Relaxed structures from a DFT study of these cases:
- a 2-atom Mo cluster on α-cristobalite SiO2(101) with 4.9 Si-CH3 per nm²
- a single Mo adatom on α-cristobalite SiO2(101) with 4.9 Si-CH3 per nm²
- a 3-atom Mo cluster on α-cristobalite SiO2(101) with 4.9 Si-CH3 per nm²
- a 4-atom Mo cluster on α-cristobalite SiO2(101) with 4.9 Si-CH3 per nm²
- a 5-atom Mo cluster on α-cristobalite SiO2(101) with 4.9 Si-CH3 per nm²
- a 6-atom Mo cluster on α-cristobalite SiO2(101) with 4.9 Si-CH3 per nm²

They can include metastable forms and reference structures, such as a clean host or a free molecule. Learned potentials proposed many of the starting structures, and made any amorphous part.

A slab (C8H32Mo3O56Si32, net moment 2 μB), relaxed in rev-vdW-DF2 with the first 40 atoms held:
131
Lattice="12.8567 0 0 -2.0524 12.6918 0 0 0 27.8" pbc="T T F"
H 7.08 2.814 2
H 3.353 5.987 2
H -0.375 9.16 2
H 8.755 12.333 2
H 1.73 0.184 2.474
H 10.859 3.357 2.474
H 7.132 6.53 2.474
H 3.405 9.703 2.474
O 5.86 1.102 3.332
O 2.133 4.275 3.332
O 11.262 7.448 3.332
O 7.535 10.621 3.332
Si 6.589 2.542 3.355
Si 2.862 5.715 3.355
Si -0.866 8.888 3.355
Si 8.264 12.061 3.355
Si 2.254 0.294 3.843
O 9.266 0.518 3.774
Si 11.383 3.467 3.843
O 5.539 3.691 3.774
Si 7.656 6.64 3.843
O 1.812 6.864 3.774
Si 3.929 9.813 3.843
O 10.942 10.037 3.774
O 0 2.816 3.898
O 9.129 5.989 3.898
O 5.402 9.162 3.898
O 1.675 12.335 3.898
Si 5.232 0.017 4.345
O 2.383 1.84 4.29
Si 1.505 3.19 4.345
O 11.512 5.013 4.29
Si 10.634 6.363 4.345
O 7.785 8.186 4.29
Si 6.907 9.536 4.345
O 4.058 11.359 4.29
O 7.806 2.577 4.414
O 4.078 5.75 4.414
O 0.351 8.923 4.414
O 9.48 12.096 4.414
Si 9.103 1.716 4.861
O 10.416 2.673 4.891
Si 5.377 4.889 4.861
O 6.688 5.849 4.891
Si 1.649 8.062 4.864
O 2.964 9.015 4.892
Si 10.778 11.234 4.862
O -0.768 12.192 4.894
O 5.282 0.689 5.832
O 6.934 10.168 5.845
O 1.56 3.785 5.855
O 10.692 6.984 5.854
O 8.877 1.114 6.349
O 5.162 4.289 6.351
O 1.417 7.483 6.366
O 10.567 10.615 6.356
Si 4.74 0.383 7.333
O 1.982 11.61 7.273
Si 1.016 3.574 7.368
O 9.432 5.29 7.438
Si 10.166 6.729 7.367
Si 6.434 9.924 7.367
O 0.227 2.16 7.491
O 5.745 8.462 7.482
O 0.007 4.805 7.692
O 11.008 0.554 7.836
Si 9.547 1.266 7.823
O 3.666 1.511 7.807
O 7.311 3.747 7.834
Si 5.836 4.428 7.824
O 3.583 6.943 7.809
Si 2.115 7.635 7.826
O 9.11 7.902 7.763
Si -1.591 10.795 7.812
O 5.368 11.063 7.798
O -0.122 10.115 7.859
O -1.461 12.35 8.245
O 9.745 2.822 8.264
O 6 5.983 8.284
O 2.292 9.186 8.29
O 5.949 0.434 8.428
Si 12.477 0.97 8.428
O 2.24 3.626 8.443
Si 8.791 4.144 8.412
Si 5.06 7.315 8.419
O 7.709 10.049 8.384
Si 1.383 10.553 8.373
O 11.387 6.822 8.462
O 8.574 0.539 8.899
Si 3.535 2.728 8.901
O 4.874 3.665 8.884
Si -0.17 5.901 8.9
O 1.176 6.864 8.933
Si 8.937 9.095 8.864
O 10.345 9.977 8.92
Si 5.204 12.264 8.904
C 1.403 11.333 10.049
H 2.221 12.062 10.143
C 12.354 1.368 10.232
C 8.677 4.675 10.183
C 4.876 7.818 10.194
H 0.452 11.859 10.22
H 7.837 5.373 10.312
H 4.101 8.594 10.288
H 11.481 2.006 10.433
H 11.693 4.217 10.356
C -0.389 4.987 10.493
H 9.589 5.171 10.546
H 7.871 7.656 10.531
H 0.388 1.877 10.623
C 3.332 2.162 10.649
H 5.798 8.211 10.641
C 8.635 8.447 10.569
C 5.016 11.623 10.627
H 0.55 4.47 10.744
Mo -1.148 8.76 10.684
H 4.192 10.905 10.729
H 12.224 0.429 10.794
H 2.526 1.428 10.773
H 8.486 3.8 10.823
H 4.558 6.947 10.788
H 1.499 10.579 10.853
H 5.948 11.124 10.936
H 4.265 1.706 11.011
H 9.528 7.987 11.06
H 8.29 9.245 11.242
H 3.113 3.029 11.293
H -0.671 5.634 11.338
H 4.835 12.451 11.329
Mo 1.011 7.932 11.431
Mo -0.419 8.844 12.749

A slab (C8H32Mo4O56Si32), relaxed in r2SCAN+rVV10 with the first 40 atoms held:
132
Lattice="12.8567 0 0 -2.0524 12.6918 0 0 0 27.8" pbc="T T F"
H 7.08 2.814 2
H 3.353 5.987 2
H -0.375 9.16 2
H 8.755 12.333 2
H 1.73 0.184 2.474
H 10.859 3.357 2.474
H 7.132 6.53 2.474
H 3.405 9.703 2.474
O 5.86 1.102 3.332
O 2.133 4.275 3.332
O 11.262 7.448 3.332
O 7.535 10.621 3.332
Si 6.589 2.542 3.355
Si 2.862 5.715 3.355
Si -0.866 8.888 3.355
Si 8.264 12.061 3.355
Si 2.254 0.294 3.843
O 9.266 0.518 3.774
Si 11.383 3.467 3.843
O 5.539 3.691 3.774
Si 7.656 6.64 3.843
O 1.812 6.864 3.774
Si 3.929 9.813 3.843
O 10.942 10.037 3.774
O 0 2.816 3.898
O 9.129 5.989 3.898
O 5.402 9.162 3.898
O 1.675 12.335 3.898
Si 5.232 0.017 4.345
O 2.383 1.84 4.29
Si 1.505 3.19 4.345
O 11.512 5.013 4.29
Si 10.634 6.363 4.345
O 7.785 8.186 4.29
Si 6.907 9.536 4.345
O 4.058 11.359 4.29
O 7.806 2.577 4.414
O 4.078 5.75 4.414
O 0.351 8.923 4.414
O 9.48 12.096 4.414
Si 9.103 1.72 4.841
Si 5.375 4.892 4.842
Si 1.648 8.065 4.839
Si 10.778 11.24 4.84
O 10.408 2.672 4.864
O 6.679 5.846 4.864
O 2.952 9.019 4.865
O -0.774 12.192 4.864
O 5.287 0.645 5.836
O 1.538 3.794 5.847
O 10.672 6.981 5.841
O 6.944 10.15 5.842
O 8.891 1.122 6.322
O 5.165 4.292 6.322
O 1.436 7.459 6.316
O 10.575 10.642 6.322
Si 4.747 0.369 7.329
Si 10.146 6.696 7.34
Si 6.406 9.873 7.336
O 1.938 11.634 7.321
O 0.259 2.115 7.407
Si 1.016 3.539 7.354
O 9.406 5.263 7.356
O 5.656 8.446 7.362
O 11.004 0.583 7.819
Si 9.542 1.266 7.791
O 3.711 1.525 7.762
O 7.283 3.76 7.819
Si 5.819 4.438 7.79
O -0.005 4.713 7.779
O 3.549 6.923 7.822
Si 2.09 7.612 7.782
O 9.094 7.842 7.777
O -0.169 10.115 7.832
Si -1.637 10.791 7.794
O 5.375 11.035 7.77
O 9.696 2.814 8.236
O 5.971 5.99 8.224
O 2.261 9.173 8.186
O -1.486 12.339 8.234
Si 8.772 4.146 8.347
Si 5.037 7.315 8.346
Si 1.334 10.498 8.299
O 5.946 0.379 8.418
Si 12.486 0.972 8.368
O 2.239 3.572 8.415
O 11.355 6.744 8.413
O 7.622 9.903 8.407
O 8.568 0.515 8.835
O 4.854 3.686 8.842
O 1.115 6.892 8.843
Si 8.944 9.063 8.833
O 10.247 10.019 8.821
Si 3.55 2.719 8.856
Si -0.179 5.91 8.867
Si 5.219 12.234 8.857
C 12.372 1.493 10.134
C 8.686 4.738 10.093
C 4.959 7.883 10.1
C 1.305 11.06 10.065
H 7.878 5.466 10.186
H 4.131 8.584 10.226
H 0.446 11.735 10.196
H 11.55 2.199 10.271
H 9.609 5.212 10.428
H 5.872 8.386 10.422
H 2.221 11.565 10.375
H 0.43 1.952 10.51
C 3.379 2.066 10.57
C -0.355 5.288 10.589
C 8.771 8.477 10.581
C 5.062 11.604 10.581
H 12.165 0.6 10.737
H 2.569 1.34 10.666
H 11.725 4.529 10.68
H 8.015 7.707 10.733
H 1.168 10.133 10.656
H 4.289 10.842 10.682
H 8.465 3.906 10.766
H 4.781 7.035 10.765
H 4.31 1.576 10.866
H 0.588 4.848 10.923
H 9.744 8.067 10.903
H 6.01 11.162 10.894
H 8.493 9.356 11.185
H 3.19 2.875 11.278
H -0.602 6.115 11.261
H 4.835 12.42 11.271
Mo 0.073 10.927 12.511
Mo 10.344 9.56 12.731
Mo 10.929 11.657 13.088
Mo -0.505 9.036 13.484

A slab (C8H32Mo4O56Si32), relaxed in r2SCAN+rVV10 with the first 40 atoms held:
132
Lattice="12.8567 0 0 -2.0524 12.6918 0 0 0 27.8" pbc="T T F"
H 7.08 2.814 2
H 3.353 5.987 2
H -0.375 9.16 2
H 8.755 12.333 2
H 1.73 0.184 2.474
H 10.859 3.357 2.474
H 7.132 6.53 2.474
H 3.405 9.703 2.474
O 5.86 1.102 3.332
O 2.133 4.275 3.332
O 11.262 7.448 3.332
O 7.535 10.621 3.332
Si 6.589 2.542 3.355
Si 2.862 5.715 3.355
Si -0.866 8.888 3.355
Si 8.264 12.061 3.355
Si 2.254 0.294 3.843
O 9.266 0.518 3.774
Si 11.383 3.467 3.843
O 5.539 3.691 3.774
Si 7.656 6.64 3.843
O 1.812 6.864 3.774
Si 3.929 9.813 3.843
O 10.942 10.037 3.774
O 0 2.816 3.898
O 9.129 5.989 3.898
O 5.402 9.162 3.898
O 1.675 12.335 3.898
Si 5.232 0.017 4.345
O 2.383 1.84 4.29
Si 1.505 3.19 4.345
O 11.512 5.013 4.29
Si 10.634 6.363 4.345
O 7.785 8.186 4.29
Si 6.907 9.536 4.345
O 4.058 11.359 4.29
O 7.806 2.577 4.414
O 4.078 5.75 4.414
O 0.351 8.923 4.414
O 9.48 12.096 4.414
Si 9.103 1.719 4.842
Si 5.375 4.892 4.84
Si 1.649 8.067 4.84
Si 10.777 11.239 4.842
O 10.408 2.672 4.865
O 6.679 5.846 4.865
O 2.954 9.018 4.864
O -0.774 12.191 4.864
O 5.266 0.624 5.846
O 1.544 3.808 5.841
O 10.671 6.978 5.842
O 6.961 10.162 5.837
O 8.893 1.119 6.323
O 5.163 4.286 6.316
O 1.444 7.469 6.322
O 10.567 10.642 6.322
Si 1.016 3.524 7.339
Si 10.132 6.702 7.336
O 5.663 8.464 7.33
Si 6.422 9.891 7.331
Si 4.742 0.367 7.352
O 0.273 2.094 7.356
O 9.38 5.276 7.362
O 1.933 11.635 7.4
O 11.009 0.588 7.823
Si 9.545 1.268 7.792
O 3.72 1.542 7.777
O 7.274 3.751 7.823
Si 5.816 4.44 7.783
O -0.036 4.674 7.773
O 3.556 6.942 7.831
Si 2.089 7.62 7.793
O 9.102 7.865 7.769
O -0.177 10.104 7.822
Si -1.639 10.787 7.792
O 5.387 11.05 7.759
O 9.698 2.82 8.223
O 5.987 6.001 8.186
O 2.242 9.168 8.232
O -1.486 12.335 8.235
Si 12.499 0.976 8.348
Si 8.763 4.145 8.346
Si 5.058 7.325 8.303
O 5.964 0.401 8.415
O 2.223 3.571 8.414
O 11.347 6.731 8.408
O 7.622 9.902 8.418
Si 1.307 10.494 8.367
O 8.578 0.518 8.844
O 4.84 3.72 8.843
Si -0.187 5.892 8.832
O 1.115 6.851 8.822
O 10.244 10.036 8.835
Si 3.547 2.738 8.867
Si 8.946 9.064 8.857
Si 5.223 12.241 8.856
C 12.415 1.566 10.094
C 8.685 4.712 10.1
C 5.023 7.873 10.073
C 1.204 11.023 10.131
H 11.606 2.293 10.19
H 7.862 5.419 10.225
H 4.154 8.532 10.216
H 0.375 11.72 10.271
H 0.481 2.043 10.427
H 9.601 5.208 10.424
H 5.931 8.389 10.39
H 2.117 11.5 10.491
C 3.37 2.116 10.588
C -0.355 5.3 10.577
C 8.787 8.432 10.579
C 5.051 11.583 10.567
H 2.6 1.349 10.677
H 11.739 4.537 10.732
H 4.903 6.936 10.652
H 8.007 7.678 10.681
H 1.02 10.137 10.749
H 4.251 10.845 10.656
H 12.198 0.734 10.767
H 8.5 3.865 10.764
H 4.315 1.685 10.927
H 0.618 4.877 10.885
H 9.731 7.98 10.89
H 5.986 11.106 10.87
H -0.613 6.181 11.188
H 3.111 2.942 11.257
H 8.569 9.249 11.271
H 4.844 12.388 11.276
Mo 3.786 7.647 12.522
Mo 1.207 6.271 12.778
Mo 1.801 8.354 13.187
Mo 3.24 5.726 13.449

A slab (C8H32Mo4O56Si32), relaxed in r2SCAN+rVV10 with the first 40 atoms held:
132
Lattice="12.8567 0 0 -2.0524 12.6918 0 0 0 27.8" pbc="T T F"
H 7.08 2.814 2
H 3.353 5.987 2
H -0.375 9.16 2
H 8.755 12.333 2
H 1.73 0.184 2.474
H 10.859 3.357 2.474
H 7.132 6.53 2.474
H 3.405 9.703 2.474
O 5.86 1.102 3.332
O 2.133 4.275 3.332
O 11.262 7.448 3.332
O 7.535 10.621 3.332
Si 6.589 2.542 3.355
Si 2.862 5.715 3.355
Si -0.866 8.888 3.355
Si 8.264 12.061 3.355
Si 2.254 0.294 3.843
O 9.266 0.518 3.774
Si 11.383 3.467 3.843
O 5.539 3.691 3.774
Si 7.656 6.64 3.843
O 1.812 6.864 3.774
Si 3.929 9.813 3.843
O 10.942 10.037 3.774
O 0 2.816 3.898
O 9.129 5.989 3.898
O 5.402 9.162 3.898
O 1.675 12.335 3.898
Si 5.232 0.017 4.345
O 2.383 1.84 4.29
Si 1.505 3.19 4.345
O 11.512 5.013 4.29
Si 10.634 6.363 4.345
O 7.785 8.186 4.29
Si 6.907 9.536 4.345
O 4.058 11.359 4.29
O 7.806 2.577 4.414
O 4.078 5.75 4.414
O 0.351 8.923 4.414
O 9.48 12.096 4.414
Si 5.375 4.894 4.839
Si 1.648 8.066 4.842
Si 10.777 11.238 4.838
Si 9.102 1.718 4.85
O 10.409 2.669 4.865
O 6.679 5.847 4.864
O 2.953 9.02 4.864
O -0.775 12.192 4.865
O 5.261 0.638 5.838
O 1.558 3.818 5.837
O 10.673 7.004 5.832
O 6.973 10.135 5.841
O 5.158 4.29 6.314
O 1.434 7.477 6.325
O 10.557 10.633 6.314
O 8.907 1.133 6.35
Si 4.721 0.401 7.338
O 0.239 2.14 7.331
Si 1.007 3.563 7.331
O 9.348 5.338 7.328
Si 10.128 6.75 7.33
Si 6.431 9.927 7.342
O 5.609 8.545 7.439
O 1.929 11.663 7.405
O -0.024 4.73 7.747
O 5.452 11.172 7.669
Si 9.55 1.345 7.818
O 3.706 1.579 7.756
O 7.259 3.79 7.834
Si 5.802 4.483 7.78
O 3.538 6.957 7.835
Si 2.075 7.637 7.798
O 9.113 7.928 7.768
O -0.178 10.121 7.807
Si -1.64 10.801 7.775
O 10.996 0.64 7.902
O 9.685 2.902 8.204
O 5.972 6.046 8.159
O 2.237 9.191 8.225
O -1.476 12.364 8.165
Si 12.524 1.002 8.327
Si 8.742 4.228 8.344
O 5.95 0.455 8.396
O 2.197 3.575 8.43
O 11.339 6.757 8.404
Si 5.023 7.35 8.368
O 7.63 9.963 8.424
Si 1.3 10.513 8.362
O 4.814 3.771 8.836
Si -0.2 5.915 8.85
O 1.096 6.895 8.843
O 10.25 10.087 8.846
Si 5.195 12.278 8.814
O 8.537 0.625 8.905
Si 3.541 2.765 8.86
Si 8.949 9.115 8.87
C 12.573 1.571 10.086
C 8.653 4.843 10.073
C 1.187 11.053 10.122
H 11.767 2.333 10.177
H 7.835 5.562 10.158
C 4.952 7.804 10.154
H 0.36 11.757 10.237
H 0.667 2.012 10.387
H 9.572 5.328 10.404
H 4.076 8.424 10.352
H 4.256 10.676 10.375
H 5.832 8.352 10.49
H 2.093 11.54 10.482
C 4.98 11.492 10.463
C 3.429 2.114 10.577
C -0.383 5.26 10.559
C 8.778 8.504 10.594
H 12.361 0.685 10.717
H 2.716 1.297 10.68
H 11.643 4.557 10.656
H 7.964 7.79 10.714
H 8.456 4.01 10.767
H 4.862 6.9 10.761
H 0.982 10.195 10.766
H 5.922 11.063 10.819
H 4.411 1.74 10.883
H 0.532 4.744 10.86
H 9.702 8.012 10.908
Mo 8.869 1.228 11.178
H 4.617 12.177 11.236
H 3.15 2.905 11.277
H -0.552 6.073 11.269
H 8.602 9.346 11.268
Mo 10.752 1.654 11.975
Mo 8.784 2.753 13.412
Mo 9.009 0.738 13.782

A slab (C8H32Mo4O56Si32), relaxed in r2SCAN+rVV10 with the first 40 atoms held:
132
Lattice="12.8567 0 0 -2.0524 12.6918 0 0 0 27.8" pbc="T T F"
H 7.08 2.814 2
H 3.353 5.987 2
H -0.375 9.16 2
H 8.755 12.333 2
H 1.73 0.184 2.474
H 10.859 3.357 2.474
H 7.132 6.53 2.474
H 3.405 9.703 2.474
O 5.86 1.102 3.332
O 2.133 4.275 3.332
O 11.262 7.448 3.332
O 7.535 10.621 3.332
Si 6.589 2.542 3.355
Si 2.862 5.715 3.355
Si -0.866 8.888 3.355
Si 8.264 12.061 3.355
Si 2.254 0.294 3.843
O 9.266 0.518 3.774
Si 11.383 3.467 3.843
O 5.539 3.691 3.774
Si 7.656 6.64 3.843
O 1.812 6.864 3.774
Si 3.929 9.813 3.843
O 10.942 10.037 3.774
O 0 2.816 3.898
O 9.129 5.989 3.898
O 5.402 9.162 3.898
O 1.675 12.335 3.898
Si 5.232 0.017 4.345
O 2.383 1.84 4.29
Si 1.505 3.19 4.345
O 11.512 5.013 4.29
Si 10.634 6.363 4.345
O 7.785 8.186 4.29
Si 6.907 9.536 4.345
O 4.058 11.359 4.29
O 7.806 2.577 4.414
O 4.078 5.75 4.414
O 0.351 8.923 4.414
O 9.48 12.096 4.414
Si 5.375 4.894 4.837
Si 1.647 8.066 4.842
Si 10.777 11.237 4.837
Si 9.103 1.719 4.851
O 10.409 2.67 4.867
O 6.68 5.845 4.864
O 2.953 9.019 4.864
O -0.776 12.191 4.866
O 5.264 0.641 5.837
O 1.553 3.803 5.844
O 10.671 7.015 5.828
O 6.979 10.129 5.841
O 5.155 4.287 6.309
O 1.429 7.479 6.325
O 10.548 10.626 6.309
O 8.92 1.15 6.362
Si 4.714 0.41 7.336
Si 1.002 3.568 7.342
O 9.378 5.318 7.299
Si 10.131 6.749 7.326
Si 6.428 9.947 7.342
O 0.209 2.157 7.366
O 1.902 11.681 7.392
O 5.579 8.584 7.462
O 5.483 11.223 7.636
O 3.711 1.603 7.745
O -0.014 4.753 7.739
Si 9.529 1.346 7.842
O 7.254 3.816 7.834
Si 5.794 4.505 7.773
O 3.531 6.966 7.834
Si 2.07 7.65 7.797
O 9.098 7.906 7.784
O -0.183 10.121 7.799
Si -1.647 10.795 7.768
O 10.981 0.659 7.966
O 5.973 6.074 8.124
O 2.238 9.208 8.211
O -1.493 12.361 8.151
O 9.641 2.897 8.285
Si 8.733 4.26 8.343
O 5.929 0.445 8.406
Si 12.524 1.004 8.36
O 2.189 3.574 8.443
O 11.338 6.765 8.403
Si 5.013 7.364 8.37
O 7.633 9.966 8.419
Si 1.292 10.524 8.353
O 4.803 3.807 8.833
O 1.09 6.919 8.849
O 10.25 10.074 8.84
Si 5.172 12.266 8.831
O 8.493 0.649 8.93
Si 3.548 2.778 8.862
Si -0.198 5.927 8.854
Si 8.942 9.109 8.874
C 8.657 4.969 10.035
H 7.923 5.779 10.024
C -0.155 1.536 10.132
C 1.177 11.06 10.113
C 4.948 7.759 10.17
H 0.355 11.77 10.227
H 0.776 2.073 10.319
H 4.221 10.565 10.254
H 11.868 2.243 10.374
H 9.612 5.378 10.367
H 4.055 8.342 10.404
C 4.928 11.383 10.417
H 5.813 8.325 10.516
H 2.087 11.54 10.475
C 3.476 2.12 10.578
C -0.378 5.262 10.557
C 8.773 8.54 10.612
H 2.796 1.277 10.695
H 11.676 4.527 10.655
H 4.896 6.83 10.744
H 12.717 0.639 10.773
H 8.326 4.241 10.792
H 7.935 7.862 10.77
H 0.967 10.201 10.754
H 5.872 10.963 10.772
H 4.479 1.786 10.861
H 0.552 4.78 10.867
H 9.683 8.028 10.931
Mo 8.921 1.677 10.969
H 4.553 12.042 11.199
H 3.18 2.9 11.283
H -0.579 6.069 11.266
H 8.633 9.409 11.261
Mo 10.816 1.233 11.925
Mo 8.094 1.7 13.069
Mo 10.023 2.524 13.586

A slab (C8H32Mo4O56Si32), relaxed in r2SCAN+rVV10 with the first 40 atoms held:
132
Lattice="12.8567 0 0 -2.0524 12.6918 0 0 0 27.8" pbc="T T F"
H 7.08 2.814 2
H 3.353 5.987 2
H -0.375 9.16 2
H 8.755 12.333 2
H 1.73 0.184 2.474
H 10.859 3.357 2.474
H 7.132 6.53 2.474
H 3.405 9.703 2.474
O 5.86 1.102 3.332
O 2.133 4.275 3.332
O 11.262 7.448 3.332
O 7.535 10.621 3.332
Si 6.589 2.542 3.355
Si 2.862 5.715 3.355
Si -0.866 8.888 3.355
Si 8.264 12.061 3.355
Si 2.254 0.294 3.843
O 9.266 0.518 3.774
Si 11.383 3.467 3.843
O 5.539 3.691 3.774
Si 7.656 6.64 3.843
O 1.812 6.864 3.774
Si 3.929 9.813 3.843
O 10.942 10.037 3.774
O 0 2.816 3.898
O 9.129 5.989 3.898
O 5.402 9.162 3.898
O 1.675 12.335 3.898
Si 5.232 0.017 4.345
O 2.383 1.84 4.29
Si 1.505 3.19 4.345
O 11.512 5.013 4.29
Si 10.634 6.363 4.345
O 7.785 8.186 4.29
Si 6.907 9.536 4.345
O 4.058 11.359 4.29
O 7.806 2.577 4.414
O 4.078 5.75 4.414
O 0.351 8.923 4.414
O 9.48 12.096 4.414
Si 9.102 1.719 4.843
Si 5.375 4.892 4.842
Si 1.652 8.067 4.847
Si 10.775 11.24 4.838
O 10.408 2.672 4.866
O 6.68 5.845 4.866
O 2.954 9.023 4.865
O -0.773 12.189 4.867
O 5.273 0.633 5.841
O 1.539 3.806 5.843
O 10.67 6.971 5.846
O 6.959 10.168 5.835
O 8.886 1.116 6.321
O 5.155 4.29 6.319
O 1.481 7.476 6.337
O 10.536 10.637 6.311
Si 4.747 0.34 7.338
O 0.269 2.067 7.338
Si 1.008 3.501 7.336
O 9.381 5.243 7.343
Si 10.125 6.674 7.336
O 5.69 8.424 7.295
Si 6.428 9.863 7.327
O 1.966 11.59 7.347
O 11 0.571 7.816
Si 9.535 1.248 7.793
O 3.698 1.486 7.777
O 7.267 3.733 7.819
Si 5.806 4.419 7.79
O -0.048 4.639 7.785
Si 2.088 7.611 7.831
O 9.089 7.828 7.778
O -0.186 10.099 7.755
Si -1.654 10.77 7.772
O 5.376 10.998 7.787
O 3.567 6.969 7.919
O 9.683 2.796 8.242
O 5.971 5.971 8.224
O -1.499 12.314 8.23
Si 12.49 0.959 8.338
Si 8.755 4.128 8.344
Si 5.094 7.33 8.331
O 2.197 9.156 8.303
Si 1.28 10.498 8.329
O 5.961 0.371 8.407
O 2.219 3.535 8.408
O 11.334 6.697 8.415
O 7.632 9.88 8.411
O 8.574 0.479 8.836
O 4.836 3.664 8.833
Si -0.206 5.855 8.848
O 1.092 6.818 8.819
O 10.256 9.999 8.823
Si 3.536 2.693 8.856
Si 8.951 9.036 8.859
Si 5.215 12.209 8.863
C 1.083 11.155 10.042
H 0.557 12.11 9.988
C 12.412 1.553 10.083
C 8.673 4.721 10.088
C 5.211 7.994 10.063
H 11.562 2.228 10.197
H 7.844 5.423 10.201
H 6.034 8.693 10.204
H 4.256 8.521 10.268
H 0.453 2.091 10.393
H 9.584 5.229 10.407
C 3.354 2.067 10.576
C -0.396 5.235 10.584
C 8.808 8.427 10.59
H 0.442 10.487 10.632
H 2.019 11.307 10.581
C 5.019 11.594 10.586
H 2.533 1.362 10.69
H 11.722 4.442 10.699
H 5.358 7.118 10.725
H 8.035 7.67 10.718
H 4.224 10.851 10.681
H 12.265 0.713 10.766
H 8.492 3.884 10.766
H 4.273 1.581 10.91
H 0.586 4.826 10.898
H 9.762 7.989 10.894
H 5.95 11.135 10.927
H -0.703 6.085 11.216
H 3.146 2.905 11.256
H 8.595 9.253 11.271
H 4.791 12.42 11.263
Mo 1.66 8.397 11.827
Mo 3.723 7.553 12.227
Mo 3.347 5.314 12.406
Mo 1.294 6.257 12.562

A slab (C8H32Mo4O56Si32), relaxed in r2SCAN+rVV10 with the first 40 atoms held:
132
Lattice="12.8567 0 0 -2.0524 12.6918 0 0 0 27.8" pbc="T T F"
H 7.08 2.814 2
H 3.353 5.987 2
H -0.375 9.16 2
H 8.755 12.333 2
H 1.73 0.184 2.474
H 10.859 3.357 2.474
H 7.132 6.53 2.474
H 3.405 9.703 2.474
O 5.86 1.102 3.332
O 2.133 4.275 3.332
O 11.262 7.448 3.332
O 7.535 10.621 3.332
Si 6.589 2.542 3.355
Si 2.862 5.715 3.355
Si -0.866 8.888 3.355
Si 8.264 12.061 3.355
Si 2.254 0.294 3.843
O 9.266 0.518 3.774
Si 11.383 3.467 3.843
O 5.539 3.691 3.774
Si 7.656 6.64 3.843
O 1.812 6.864 3.774
Si 3.929 9.813 3.843
O 10.942 10.037 3.774
O 0 2.816 3.898
O 9.129 5.989 3.898
O 5.402 9.162 3.898
O 1.675 12.335 3.898
Si 5.232 0.017 4.345
O 2.383 1.84 4.29
Si 1.505 3.19 4.345
O 11.512 5.013 4.29
Si 10.634 6.363 4.345
O 7.785 8.186 4.29
Si 6.907 9.536 4.345
O 4.058 11.359 4.29
O 7.806 2.577 4.414
O 4.078 5.75 4.414
O 0.351 8.923 4.414
O 9.48 12.096 4.414
Si 9.099 1.718 4.849
Si 5.373 4.893 4.844
Si 1.648 8.065 4.844
Si 10.777 11.241 4.848
O 10.406 2.669 4.868
O 6.68 5.845 4.864
O 2.952 9.021 4.865
O -0.769 12.186 4.868
O 5.258 0.623 5.843
O 1.57 3.894 5.802
O 10.697 6.953 5.842
O 6.977 10.161 5.83
O 8.876 1.129 6.343
O 5.16 4.296 6.326
O 1.431 7.479 6.328
O 10.565 10.695 6.361
O 0.44 2.078 7.212
Si 1.077 3.564 7.3
O 5.637 8.487 7.346
Si 6.425 9.889 7.316
Si 4.792 0.4 7.369
Si 10.18 6.752 7.354
O 9.355 5.373 7.483
O 2.021 11.654 7.508
O 11.104 0.753 7.689
O 9.238 8.016 7.687
O 5.42 11.095 7.699
Si 9.607 1.325 7.771
O 3.765 1.559 7.802
O 7.286 3.79 7.804
Si 5.826 4.472 7.787
O -0.017 4.643 7.81
O 3.561 6.953 7.803
Si 2.089 7.613 7.796
Si -1.635 10.849 7.823
O -0.172 10.186 7.851
O 9.685 2.868 8.212
O 5.991 6.032 8.188
Si 12.568 1.117 8.304
Si 5.044 7.345 8.336
O 2.213 9.162 8.254
O 6.086 0.51 8.352
O 2.301 3.636 8.353
Si 8.745 4.183 8.401
O 11.413 6.759 8.396
O 7.621 9.902 8.4
Si 1.324 10.511 8.429
O -1.523 12.381 8.353
O 1.155 6.818 8.837
Si 5.274 12.268 8.801
O 8.729 0.46 8.879
Si 3.577 2.773 8.87
O 4.882 3.738 8.869
Si -0.164 5.875 8.873
Si 8.938 9.079 8.877
O 10.232 10.129 8.934
C -0.218 1.994 9.925
H 0.556 2.766 9.911
H 11.676 2.465 10.126
C 4.978 7.888 10.095
C 8.639 4.583 10.196
H 4.171 8.608 10.238
C 1.19 11.008 10.196
H 8.056 7.341 10.309
H 0.384 11.736 10.328
H 7.722 5.127 10.427
H 5.908 8.348 10.434
H 4.13 10.899 10.437
H 9.48 5.181 10.549
C 8.73 8.187 10.465
C 4.998 11.562 10.48
C 3.337 2.146 10.581
C -0.387 5.353 10.622
H 2.101 11.454 10.595
Mo 9.867 11.683 10.649
H 2.517 1.431 10.654
H 4.774 7.029 10.74
H -0.012 1.345 10.79
H 8.631 3.648 10.765
H 11.651 4.649 10.763
H 9.696 7.795 10.794
H 0.936 10.143 10.814
H 5.824 10.921 10.84
H 4.25 1.651 10.922
Mo 7.774 12.308 10.864
H 0.523 4.889 11.008
H -0.589 6.239 11.229
H 4.813 12.322 11.242
H 3.13 2.966 11.272
H 8.346 8.829 11.256
Mo 10.522 0.589 12.766
Mo 9.798 11.582 12.896
